Relaxed structures from a DFT study of an interstitial O2 molecule in amorphous InGaZnO4 (cooled at 270 K/ps)

They can include metastable forms and reference structures, such as a clean host or a free molecule. Learned potentials proposed many of the starting structures, and made any amorphous part.

A periodic cell (Ga24In24O98Zn24, net moment 2 μB), relaxed in r2SCAN:
170
Lattice="13.0541 0 0 0 13.0541 0 0 0 13.0541" pbc="T T T"
O 11.206 4.271 0.259
O 4.358 11.823 0.313
O 9.764 1.967 0.373
In 4.708 6.81 0.465
O 7.205 10.257 0.715
O 10.088 11.726 0.7
O 9.661 8.188 0.816
O 0.025 2.394 1.142
Zn 3.79 3.407 1.075
Zn 6.751 4.605 1.067
O 0.324 12.198 1.104
In 2.524 12.639 1.066
O 2.21 10.026 1.218
Ga 11.241 2.7 1.32
O 4.753 9.205 1.282
O 8.802 4.88 1.424
Zn 9.487 0.326 1.479
In 9.105 10.084 1.486
Ga 0.442 10.162 1.619
O 3.083 1.586 1.806
Zn 6.66 1.702 1.77
O 6.294 6.342 1.759
Zn 12.358 6.969 1.787
O 0.446 5.226 2.03
Zn 9.421 6.667 2.012
O 3.104 6.989 2.014
In 5.568 11.072 1.967
O 5.698 3.337 2.111
Ga 3.186 8.831 2.238
O 5.789 0.109 2.534
O 13.013 8.591 2.49
O 11.098 0.657 2.65
O 8.308 1.23 2.734
In 1.457 2.492 2.739
Ga 12.604 12.752 2.734
O 2.888 4.157 2.77
Ga 2.052 5.796 2.869
O 3.232 12.058 2.943
O 10.982 3.322 3.058
Zn 9.138 4.208 3.187
O 11.063 6.436 3.178
O 10 9.903 3.315
Zn 4.123 0.691 3.445
O 0.051 11.055 3.374
Ga 6.656 6.439 3.525
O 6.903 10.919 3.63
Zn 4.671 3.847 3.696
O 0.745 0.64 3.826
O 8.461 6.118 3.774
In 12.405 4.778 3.866
O 3.367 9.026 3.996
In 11.948 9.285 4.108
In 9.963 1.558 4.242
O 6.34 8.084 4.232
Zn 1.813 11.994 4.183
In 7.084 13.046 4.223
O 5.226 5.602 4.412
O 1.077 6.197 4.401
O 0.761 3.232 4.64
O 4.003 2.244 4.666
O 9.097 12.641 4.687
Ga 9.487 10.869 4.794
O 9.058 3.36 4.886
Ga 6.702 9.703 5
In 10.01 6.492 5.192
In 4.497 7.617 5.175
O 5.152 12.796 5.353
Zn 13.04 1.594 5.482
O 6.893 1.824 5.479
Zn 2.33 9.678 5.484
O 0.47 8.951 5.586
O 11.172 10.913 5.642
O 11.464 5.081 5.677
O 10.907 8.31 5.713
Ga 1.266 7.241 5.896
O 8.292 9.986 5.892
O 11.217 1.441 6.006
O 2.38 11.522 5.952
In 2.537 3.044 6.06
O 5.221 9.668 6.092
Ga 5.282 1.368 6.249
Ga 7.862 3.202 6.249
O 3.163 5.017 6.334
Zn 5.026 4.962 6.42
O 2.867 8.003 6.4
Zn 4.425 11.463 6.546
Zn 10.799 12.528 6.614
O 6.79 4.531 6.827
Zn 12.14 9.655 6.831
O 1.361 1.289 6.92
O 8.93 6.897 6.912
Zn 9.378 8.757 6.963
O 5.348 6.897 7.102
Zn 1.132 12.37 7.199
O 4.225 2.471 7.286
O 9.267 0.351 7.351
In 12.488 4.757 7.384
O 0.75 6.466 7.485
Ga 10.34 1.846 7.829
O 8.919 3.096 7.843
O 1.264 3.747 7.845
O 12.314 12.266 7.797
O 6.014 0.603 7.937
In 7.232 6.38 7.878
Zn 2.456 5.414 8.087
In 4.905 8.74 8.078
Zn 7.733 12.901 8.226
O 11.691 3.077 8.407
O 4.559 10.819 8.398
O 12.636 9.224 8.616
Ga 1.278 2.102 8.668
O 9.709 9.671 8.691
O 6.931 8.385 8.794
O 1.849 11.693 8.808
Zn 12.94 7.255 9.122
In 4.774 1.687 9.158
O 11.827 5.709 9.19
O 3.232 8.399 9.223
O 7.304 11.357 9.361
O 10.591 0.95 9.528
Ga 8.461 3.672 9.542
Ga 8.036 9.657 9.501
In 1.749 9.782 9.527
Ga 12.077 12.913 9.509
O 7.52 5.228 9.602
Ga 11.234 9.793 9.709
O 2.785 2.03 9.805
Ga 5.501 11.359 9.84
O 0.503 0.922 9.895
O 2.892 5.443 9.919
Ga 11.633 4.098 10.016
O 7.983 2.091 10.462
O 11.724 11.368 10.52
In 2.435 12.769 10.453
O 4.674 12.929 10.479
O 5.254 3.067 10.602
O 0.896 8.061 10.617
Zn 2.844 7.18 10.67
O 9.966 3.762 10.78
O 11.159 8.525 11.081
O 12.955 3.632 11.155
In 3.438 3.957 11.205
Zn 7.299 6.07 11.332
O 8.397 9.202 11.308
O 5.489 10.16 11.288
O 2.264 10.805 11.294
In 10.021 1.641 11.387
O 8.807 12.431 11.399
Ga 6.71 2.729 11.662
O 9.239 6.251 11.818
O 11.863 0.712 12.019
Ga 9.656 7.981 12.022
Ga 12.801 8.324 12.028
O 7.771 12.331 12.012
In 0.615 1.861 12.109
O 6.316 7.438 12.2
O 2.196 0.552 12.312
O 7.545 4.231 12.33
O 3.345 7.839 12.34
Ga 6.757 9.216 12.28
Zn 5.105 0.163 12.365
In 3.656 9.895 12.495
In 11.855 11.788 12.614
O 2.028 3.571 12.713
Ga 9.483 4.632 12.702
O 6.281 1.486 12.91
O 4.555 4.754 12.891
In 0.218 4.74 12.978
O 12.704 6.776 12.955
O 12.593 9.854 13.044

A periodic cell (Ga24In24O98Zn24, net moment 2 μB), relaxed in HSE06:
170
Lattice="13.0541 0 0 0 13.0541 0 0 0 13.0541" pbc="T T T"
O 11.2 4.312 0.26
O 4.35 11.835 0.332
O 9.809 1.972 0.371
In 4.706 6.802 0.453
O 7.222 10.25 0.731
O 10.104 11.724 0.686
O 9.661 8.195 0.815
O 0.02 2.402 1.145
Zn 3.787 3.414 1.072
Zn 6.759 4.611 1.079
O 0.32 12.192 1.118
In 2.519 12.658 1.073
O 2.207 10.005 1.227
Ga 11.249 2.751 1.315
O 4.758 9.23 1.288
O 8.8 4.881 1.425
Zn 9.524 0.339 1.481
In 9.128 10.091 1.471
Ga 0.443 10.168 1.616
O 3.061 1.599 1.791
Zn 6.655 1.692 1.77
O 6.272 6.34 1.764
Zn 12.356 6.969 1.784
O 0.436 5.232 2.014
Zn 9.412 6.669 2.015
O 3.1 6.992 1.995
In 5.586 11.078 1.957
O 5.697 3.337 2.103
Ga 3.201 8.827 2.237
O 5.778 0.108 2.545
O 12.939 8.62 2.472
O 11.087 0.62 2.703
O 8.305 1.209 2.73
In 1.451 2.493 2.739
O 2.873 4.16 2.745
Ga 12.606 12.749 2.746
Ga 2.047 5.795 2.84
O 3.201 12.09 2.943
O 10.991 3.322 3.06
Zn 9.164 4.219 3.198
O 11.051 6.409 3.17
O 9.986 9.946 3.311
Zn 4.112 0.709 3.439
O 0.058 11.057 3.382
Ga 6.649 6.445 3.526
O 6.87 10.93 3.638
Zn 4.656 3.852 3.681
O 0.738 0.65 3.825
O 8.453 6.119 3.78
In 12.409 4.779 3.861
O 3.37 9.021 3.991
In 11.927 9.321 4.102
In 9.943 1.536 4.25
O 6.337 8.088 4.229
Zn 1.803 12.006 4.196
In 7.067 13.047 4.224
O 5.215 5.615 4.407
O 1.08 6.183 4.376
O 3.98 2.258 4.649
O 0.761 3.235 4.626
O 9.058 12.647 4.719
Ga 9.474 10.884 4.804
O 9.052 3.334 4.883
Ga 6.693 9.706 4.992
In 10.015 6.497 5.184
In 4.504 7.637 5.175
O 5.167 12.786 5.386
Zn 13.03 1.61 5.478
O 6.886 1.819 5.489
Zn 2.3 9.645 5.47
O 0.448 8.914 5.564
O 11.481 5.109 5.67
O 10.877 8.323 5.683
O 11.158 10.908 5.651
Ga 1.258 7.211 5.875
O 8.279 9.982 5.881
O 11.206 1.438 6.006
O 2.364 11.487 5.954
In 2.547 3.013 6.058
O 5.218 9.651 6.092
Ga 7.857 3.198 6.247
Ga 5.313 1.331 6.298
O 3.172 4.961 6.362
Zn 5.034 4.995 6.399
O 2.856 7.966 6.366
Zn 4.4 11.434 6.535
Zn 10.829 12.527 6.63
O 6.792 4.532 6.817
Zn 12.125 9.604 6.816
O 1.36 1.286 6.912
O 8.926 6.888 6.896
Zn 9.352 8.754 6.957
O 5.369 6.911 7.093
Zn 1.149 12.368 7.224
O 4.192 2.382 7.296
O 9.296 0.323 7.395
In 12.476 4.76 7.384
O 0.745 6.45 7.468
Ga 10.33 1.845 7.831
O 8.891 3.072 7.849
O 1.236 3.728 7.847
O 12.332 12.281 7.817
In 7.242 6.367 7.868
O 6.054 0.631 7.983
Zn 2.433 5.381 8.092
In 4.935 8.737 8.082
Zn 7.752 12.884 8.256
O 11.642 3.115 8.394
O 4.593 10.804 8.397
O 12.624 9.225 8.61
Ga 1.304 2.086 8.661
O 9.705 9.652 8.699
O 6.942 8.371 8.797
O 1.881 11.688 8.826
Zn 12.95 7.269 9.104
In 4.772 1.677 9.178
O 11.843 5.719 9.188
O 3.248 8.408 9.197
O 7.302 11.337 9.381
O 10.614 0.985 9.543
Ga 8.461 3.668 9.544
Ga 8.038 9.643 9.512
In 1.785 9.787 9.54
Ga 12.079 12.926 9.523
O 7.523 5.226 9.591
Ga 11.235 9.797 9.706
O 2.793 2.02 9.812
O 0.516 0.924 9.888
O 2.905 5.443 9.921
Ga 5.5 11.347 9.854
Ga 11.623 4.114 10.007
O 8.004 2.104 10.489
O 11.713 11.374 10.518
In 2.433 12.77 10.47
O 4.668 12.917 10.483
O 5.249 3.052 10.618
O 0.906 8.082 10.603
Zn 2.867 7.193 10.652
O 9.962 3.782 10.781
O 11.162 8.537 11.088
O 12.909 3.625 11.172
In 3.442 3.965 11.203
Zn 7.302 6.074 11.322
O 8.39 9.195 11.316
O 5.494 10.169 11.316
O 2.299 10.805 11.294
In 10.058 1.676 11.39
O 8.837 12.428 11.37
Ga 6.715 2.729 11.67
O 9.234 6.265 11.82
O 11.88 0.703 12.003
Ga 9.661 7.989 12.023
Ga 12.813 8.334 12.017
O 7.831 12.318 11.993
In 0.61 1.872 12.111
O 6.32 7.438 12.211
O 2.159 0.539 12.317
O 7.54 4.237 12.333
O 3.377 7.851 12.325
Ga 6.757 9.213 12.298
Zn 5.114 0.152 12.364
In 3.661 9.901 12.516
In 11.866 11.79 12.609
O 2.006 3.583 12.675
Ga 9.474 4.653 12.701
O 6.29 1.478 12.906
O 4.53 4.762 12.881
O 12.734 6.789 12.945
In 0.213 4.757 12.96
O 12.626 9.871 13.02

A periodic cell (Ga24In24O98Zn24, charge -1, net moment 1 μB), relaxed in r2SCAN:
170
Lattice="13.0541 0 0 0 13.0541 0 0 0 13.0541" pbc="T T T"
O 11.218 4.27 0.294
O 4.432 11.817 0.309
O 9.713 2.057 0.357
In 4.751 6.846 0.512
O 7.245 10.181 0.749
O 10.145 11.712 0.724
O 9.727 8.153 0.796
In 2.59 12.675 1.01
O 0.03 2.37 1.107
Zn 3.996 3.293 1.108
Zn 6.798 4.646 1.12
O 0.341 12.182 1.067
O 2.229 10.012 1.199
Ga 11.239 2.654 1.319
O 4.768 9.183 1.302
Zn 9.373 0.339 1.357
O 8.822 4.864 1.428
In 9.174 10.058 1.442
Ga 0.46 10.188 1.591
O 3.133 1.591 1.797
Zn 6.646 1.734 1.761
O 6.336 6.388 1.802
Zn 12.403 6.964 1.788
O 0.472 5.202 2.025
Zn 9.463 6.638 2.001
O 3.114 6.997 2.023
In 5.616 11.047 1.958
O 5.785 3.403 2.234
Ga 3.186 8.839 2.252
O 5.798 0.109 2.514
O 11.079 0.706 2.526
O 13.032 8.61 2.468
O 8.29 1.258 2.718
In 1.483 2.514 2.676
Ga 12.583 12.781 2.652
O 2.931 4.147 2.756
Ga 2.08 5.774 2.857
O 3.195 12.069 2.917
O 10.997 3.321 3.059
Zn 9.141 4.188 3.189
O 11.097 6.439 3.177
O 9.986 9.851 3.314
O 0.013 11.083 3.345
Zn 4.127 0.656 3.461
Ga 6.677 6.442 3.575
O 6.877 10.927 3.661
O 0.726 0.658 3.754
Zn 4.667 3.865 3.755
O 8.486 6.106 3.78
In 12.423 4.766 3.858
O 3.404 9.041 4.006
In 11.952 9.288 4.083
In 7.093 0.007 4.204
In 9.971 1.548 4.183
Zn 1.771 12.006 4.156
O 6.366 8.074 4.313
O 5.223 5.624 4.449
O 1.094 6.188 4.385
O 0.79 3.229 4.608
O 9.116 12.623 4.603
O 4.001 2.229 4.671
Ga 9.489 10.854 4.775
O 9.072 3.346 4.891
Ga 6.693 9.718 5.033
In 10.034 6.476 5.191
In 4.497 7.608 5.21
O 5.131 12.801 5.346
Zn 13.036 1.592 5.411
O 6.888 1.824 5.455
Zn 2.322 9.671 5.472
O 0.465 8.93 5.562
O 11.172 10.899 5.632
O 11.494 5.076 5.68
O 10.908 8.305 5.7
O 11.219 1.427 5.948
Ga 1.258 7.215 5.894
O 8.295 10.007 5.904
O 2.352 11.518 5.93
In 2.54 3.029 6.059
O 5.213 9.684 6.127
Ga 5.281 1.379 6.237
Ga 7.857 3.196 6.235
O 3.142 5.014 6.347
O 2.845 7.997 6.395
Zn 5.007 4.935 6.473
Zn 4.41 11.481 6.566
Zn 10.813 12.539 6.57
O 1.356 1.252 6.841
O 6.802 4.55 6.796
Zn 12.129 9.616 6.813
O 8.937 6.891 6.901
Zn 9.375 8.752 6.945
O 5.329 6.896 7.146
Zn 1.099 12.338 7.193
O 9.238 0.352 7.253
O 4.296 2.551 7.275
In 12.482 4.709 7.405
O 0.733 6.432 7.483
Ga 10.287 1.822 7.816
O 12.285 12.287 7.798
O 6.025 0.594 7.91
O 8.862 3.066 7.854
O 1.263 3.684 7.86
In 7.236 6.385 7.868
Zn 2.431 5.381 8.101
In 4.94 8.77 8.109
Zn 7.751 12.885 8.211
O 11.624 3.046 8.39
O 4.571 10.856 8.434
Ga 1.277 1.994 8.609
O 12.651 9.194 8.594
O 9.741 9.642 8.676
O 6.962 8.393 8.787
O 1.807 11.704 8.824
Zn 12.927 7.216 9.135
In 4.846 1.708 9.159
O 11.813 5.658 9.203
O 3.246 8.41 9.204
O 7.357 11.338 9.326
O 10.467 0.894 9.506
Ga 8.081 9.65 9.507
In 1.76 9.789 9.513
Ga 12.013 12.93 9.515
O 2.816 1.72 9.629
Ga 8.394 3.657 9.55
O 7.527 5.257 9.598
Ga 11.261 9.771 9.695
O 0.403 0.974 9.88
O 2.821 5.466 9.937
Ga 5.576 11.38 9.855
Ga 11.557 4.034 10.022
In 2.561 12.757 10.443
O 7.758 2.149 10.45
O 5.149 3.224 10.52
O 11.721 11.351 10.5
O 4.835 12.949 10.546
O 0.913 8.062 10.6
Zn 2.85 7.216 10.663
O 9.897 3.658 10.789
O 12.91 3.632 11.142
O 11.197 8.48 11.052
In 3.438 4.099 11.313
Zn 7.346 6.076 11.345
O 8.453 9.156 11.3
O 5.561 10.147 11.282
O 2.372 10.792 11.261
In 9.81 1.463 11.397
Ga 6.541 2.853 11.674
O 8.329 12.839 11.671
O 9.292 6.186 11.82
O 11.767 0.697 11.992
In 0.536 1.833 12.037
Ga 9.708 7.916 12.006
Ga 12.829 8.31 12.024
O 6.356 7.432 12.22
O 2.082 0.502 12.275
O 3.4 7.833 12.331
Ga 6.822 9.204 12.276
Zn 5.491 0.036 12.413
O 7.509 4.267 12.351
In 3.722 9.891 12.499
In 11.86 11.782 12.588
O 1.996 3.553 12.676
Ga 9.488 4.53 12.701
O 7.639 12.889 12.805
O 5.842 1.818 12.998
In 0.204 4.712 12.967
O 4.584 4.777 12.972
O 12.75 6.768 12.956
O 12.619 9.848 13.013

A periodic cell (Ga24In24O98Zn24, charge -1, net moment 1 μB), relaxed in HSE06:
170
Lattice="13.0541 0 0 0 13.0541 0 0 0 13.0541" pbc="T T T"
O 11.209 4.297 0.294
O 4.43 11.829 0.327
O 9.749 2.047 0.359
In 4.753 6.846 0.506
O 10.162 11.701 0.717
O 9.722 8.16 0.795
O 7.261 10.176 0.762
In 2.591 12.697 1.012
O 0.025 2.379 1.106
Zn 4.011 3.299 1.119
Zn 6.805 4.654 1.126
O 0.335 12.173 1.077
O 2.228 9.99 1.208
Ga 11.246 2.691 1.315
O 4.775 9.205 1.309
Zn 9.413 0.34 1.368
O 8.821 4.865 1.426
In 9.19 10.063 1.435
Ga 0.463 10.192 1.586
O 3.116 1.604 1.783
Zn 6.648 1.727 1.769
O 6.318 6.386 1.81
Zn 12.403 6.964 1.786
In 5.634 11.056 1.949
O 0.466 5.208 2.01
Zn 9.455 6.641 2.002
O 3.114 7 2.01
O 5.789 3.404 2.232
Ga 3.201 8.835 2.252
O 5.793 0.108 2.529
O 12.962 8.638 2.45
O 11.077 0.681 2.568
O 8.293 1.237 2.719
In 1.478 2.514 2.672
O 2.921 4.148 2.735
Ga 12.588 12.777 2.661
Ga 2.078 5.77 2.831
O 3.169 12.098 2.913
O 11.005 3.32 3.059
Zn 9.167 4.198 3.196
O 11.087 6.41 3.169
O 9.977 9.892 3.311
O 0.022 11.085 3.354
Zn 4.122 0.669 3.461
Ga 6.672 6.449 3.577
O 0.724 0.666 3.749
Zn 4.656 3.873 3.746
O 6.85 10.937 3.667
O 8.479 6.107 3.785
In 12.429 4.765 3.852
O 3.403 9.037 4.003
In 11.935 9.325 4.079
In 7.082 0.009 4.207
In 9.959 1.532 4.191
Zn 1.765 12.016 4.165
O 6.362 8.081 4.305
O 5.215 5.638 4.447
O 1.098 6.175 4.362
O 0.793 3.231 4.591
O 9.085 12.628 4.634
O 3.989 2.241 4.662
Ga 9.479 10.866 4.786
O 9.067 3.325 4.885
Ga 6.686 9.721 5.024
In 10.04 6.478 5.183
In 4.504 7.63 5.209
Zn 13.031 1.603 5.403
O 5.141 12.798 5.371
O 6.886 1.819 5.465
O 0.445 8.895 5.544
Zn 2.295 9.641 5.462
O 11.16 10.893 5.642
O 11.512 5.098 5.673
O 10.88 8.315 5.669
O 11.213 1.422 5.942
Ga 1.252 7.186 5.875
O 8.283 10.001 5.892
O 2.338 11.488 5.933
In 2.551 3.002 6.06
O 5.212 9.671 6.125
Ga 7.854 3.195 6.231
Ga 5.306 1.354 6.274
O 3.148 4.967 6.37
O 2.836 7.962 6.365
Zn 5.013 4.972 6.457
Zn 4.391 11.458 6.555
Zn 10.839 12.541 6.583
O 1.356 1.249 6.831
O 6.803 4.551 6.786
Zn 12.116 9.566 6.801
O 8.935 6.881 6.884
Zn 9.352 8.747 6.94
O 5.352 6.912 7.135
Zn 1.113 12.335 7.218
O 9.262 0.331 7.293
O 4.273 2.488 7.283
In 12.472 4.708 7.403
O 0.729 6.416 7.468
Ga 10.276 1.823 7.823
O 12.298 12.308 7.819
O 6.054 0.616 7.947
O 8.841 3.053 7.857
O 1.24 3.665 7.86
In 7.245 6.376 7.858
Zn 2.409 5.35 8.107
In 4.967 8.77 8.11
Zn 7.765 12.879 8.246
O 11.587 3.074 8.378
O 4.602 10.844 8.432
Ga 1.287 1.976 8.6
O 12.635 9.191 8.59
O 9.736 9.623 8.682
O 6.972 8.384 8.789
O 1.819 11.693 8.848
Zn 12.93 7.225 9.117
In 4.836 1.696 9.172
O 11.824 5.66 9.197
O 3.262 8.421 9.182
O 7.358 11.324 9.349
O 10.478 0.927 9.525
Ga 8.084 9.642 9.517
In 1.791 9.79 9.53
Ga 12.008 12.944 9.531
O 2.815 1.674 9.615
Ga 8.389 3.656 9.551
O 7.523 5.257 9.586
Ga 11.259 9.775 9.694
O 0.395 0.993 9.877
O 2.847 5.472 9.938
Ga 5.577 11.367 9.868
Ga 11.543 4.042 10.013
O 7.763 2.165 10.467
O 5.126 3.199 10.54
O 11.705 11.356 10.499
In 2.564 12.75 10.459
O 4.831 12.934 10.548
Zn 2.872 7.233 10.647
O 0.921 8.077 10.586
O 9.889 3.674 10.79
O 11.199 8.491 11.059
O 12.864 3.626 11.157
In 3.441 4.122 11.322
Zn 7.346 6.081 11.335
O 8.447 9.15 11.306
O 5.566 10.152 11.308
O 2.41 10.788 11.262
In 9.829 1.481 11.404
Ga 6.54 2.857 11.678
O 8.36 12.854 11.665
O 9.288 6.202 11.817
O 11.779 0.683 11.979
In 0.528 1.84 12.03
Ga 9.712 7.927 12.008
Ga 12.839 8.315 12.013
O 6.363 7.434 12.232
O 2.049 0.486 12.277
O 3.431 7.844 12.321
Ga 6.824 9.203 12.291
Zn 5.493 0.036 12.409
O 7.502 4.277 12.351
In 3.73 9.896 12.521
O 1.968 3.568 12.63
In 11.868 11.78 12.584
Ga 9.483 4.554 12.694
O 7.67 12.879 12.77
O 12.771 6.776 12.947
O 5.862 1.812 12.997
In 0.193 4.722 12.952
O 4.566 4.787 12.972
O 12.654 9.861 12.987

A periodic cell (Ga24In24O98Zn24, charge -2), relaxed in r2SCAN:
170
Lattice="13.0541 0 0 0 13.0541 0 0 0 13.0541" pbc="T T T"
O 9.841 2.377 0.339
O 4.424 11.855 0.301
O 11.325 4.518 0.389
In 4.763 6.88 0.494
O 7.297 10.212 0.716
O 10.235 11.694 0.743
O 9.771 8.135 0.797
Zn 3.968 3.212 0.983
Zn 6.726 4.638 1.03
O 0.07 2.393 1.118
O 0.337 12.16 1.108
In 2.544 12.606 1.055
O 2.245 10.039 1.209
Zn 9.474 0.421 1.298
Ga 11.343 2.868 1.336
O 4.797 9.225 1.297
O 8.795 4.834 1.448
In 9.23 10.057 1.418
Ga 0.466 10.159 1.599
Zn 6.766 1.695 1.724
Zn 12.415 6.92 1.75
O 3.085 1.508 1.834
O 6.343 6.366 1.794
In 5.673 11.089 1.908
O 0.528 5.203 2.035
Zn 9.502 6.588 1.973
O 3.151 7.025 2.03
O 5.802 3.292 2.115
Ga 3.222 8.87 2.254
O 13.03 8.58 2.447
O 5.838 0.128 2.501
O 11.094 0.682 2.551
O 8.379 1.26 2.73
In 1.504 2.503 2.702
O 2.973 4.128 2.706
Ga 12.575 12.741 2.698
Ga 2.141 5.767 2.841
O 3.237 12.02 2.949
O 11.055 3.356 3.106
Zn 9.129 4.159 3.195
O 11.133 6.452 3.189
O 10.014 9.851 3.31
Zn 4.147 0.642 3.44
O 0.037 11.042 3.371
Ga 6.703 6.426 3.557
O 6.908 10.929 3.635
Zn 4.717 3.82 3.658
O 0.726 0.627 3.79
O 8.508 6.096 3.785
In 12.485 4.8 3.884
O 3.403 9.028 4.015
In 11.966 9.24 4.077
In 7.134 0.004 4.196
In 10.017 1.541 4.19
Zn 1.8 11.997 4.175
O 6.376 8.067 4.279
O 5.25 5.583 4.422
O 1.175 6.163 4.4
O 4.033 2.227 4.643
O 0.827 3.217 4.628
O 9.14 12.614 4.646
Ga 9.522 10.844 4.777
O 9.104 3.341 4.904
Ga 6.713 9.714 4.998
In 10.051 6.459 5.19
In 4.522 7.61 5.198
O 5.166 12.779 5.327
Zn 0.006 1.578 5.442
O 6.911 1.822 5.445
Zn 2.323 9.658 5.482
O 0.482 8.879 5.565
O 11.546 5.099 5.702
O 10.906 8.3 5.698
O 11.196 10.891 5.652
Ga 1.311 7.18 5.919
O 8.31 9.987 5.884
O 11.239 1.421 5.965
In 2.571 3.024 6.05
O 2.368 11.502 5.952
O 5.239 9.676 6.103
Ga 5.304 1.353 6.217
Ga 7.883 3.184 6.244
Zn 5.043 4.948 6.439
O 3.177 5.002 6.393
O 2.884 7.996 6.411
Zn 4.442 11.47 6.565
Zn 10.829 12.532 6.587
O 6.823 4.536 6.802
Zn 12.134 9.574 6.806
O 1.381 1.242 6.868
O 8.964 6.874 6.905
Zn 9.367 8.742 6.956
O 5.387 6.902 7.119
O 4.27 2.472 7.25
Zn 1.1 12.331 7.211
O 9.259 0.346 7.288
In 12.505 4.691 7.433
O 0.776 6.406 7.507
O 12.295 12.319 7.833
O 6.046 0.575 7.896
Ga 10.294 1.814 7.857
O 8.881 3.069 7.864
O 1.282 3.672 7.868
In 7.269 6.37 7.884
In 4.993 8.766 8.099
Zn 2.476 5.33 8.164
Zn 7.774 12.924 8.277
O 11.648 3.021 8.416
O 4.667 10.845 8.429
Ga 1.309 1.996 8.632
O 12.662 9.174 8.587
O 9.763 9.651 8.677
O 7.02 8.426 8.755
O 1.877 11.674 8.8
In 4.868 1.712 9.138
Zn 12.951 7.201 9.135
O 11.839 5.637 9.227
O 3.325 8.379 9.228
Ga 8.115 9.672 9.529
In 1.834 9.761 9.505
O 7.424 11.395 9.46
O 10.45 0.89 9.561
Ga 8.37 3.635 9.572
O 7.626 5.292 9.613
Ga 12.001 12.944 9.557
O 2.838 1.781 9.692
Ga 11.285 9.748 9.702
O 0.441 0.944 9.896
Ga 5.604 11.393 9.892
Ga 11.545 4.013 10.048
O 2.86 5.391 10
O 5.374 3.38 10.229
O 7.781 2.07 10.394
In 2.536 12.766 10.437
O 11.738 11.333 10.504
O 4.789 12.948 10.504
O 0.963 8.053 10.565
Zn 2.906 7.152 10.677
O 9.893 3.631 10.798
O 11.231 8.436 11.052
O 12.883 3.606 11.183
In 3.632 3.948 11.293
O 8.502 9.124 11.303
O 5.589 10.129 11.285
O 2.386 10.79 11.25
In 9.711 1.446 11.448
Zn 7.364 5.991 11.409
Ga 6.496 2.715 11.645
O 9.293 6.113 11.912
O 11.732 0.691 11.995
Ga 9.736 7.846 12.008
Ga 12.894 8.32 11.997
In 0.542 1.827 12.062
O 6.397 7.426 12.218
O 2.022 0.423 12.299
O 7.495 4.135 12.331
O 3.407 7.876 12.324
Ga 6.865 9.193 12.27
Zn 5.132 0.303 12.437
O 4.892 2.197 12.525
In 3.752 9.915 12.486
O 2.064 3.536 12.633
In 11.912 11.779 12.585
O 8.296 0.243 12.651
O 7.062 1.054 12.848
Ga 9.529 4.394 12.769
In 0.334 4.751 12.928
O 4.618 4.879 12.95
O 12.93 6.803 12.952
O 12.677 9.848 12.988
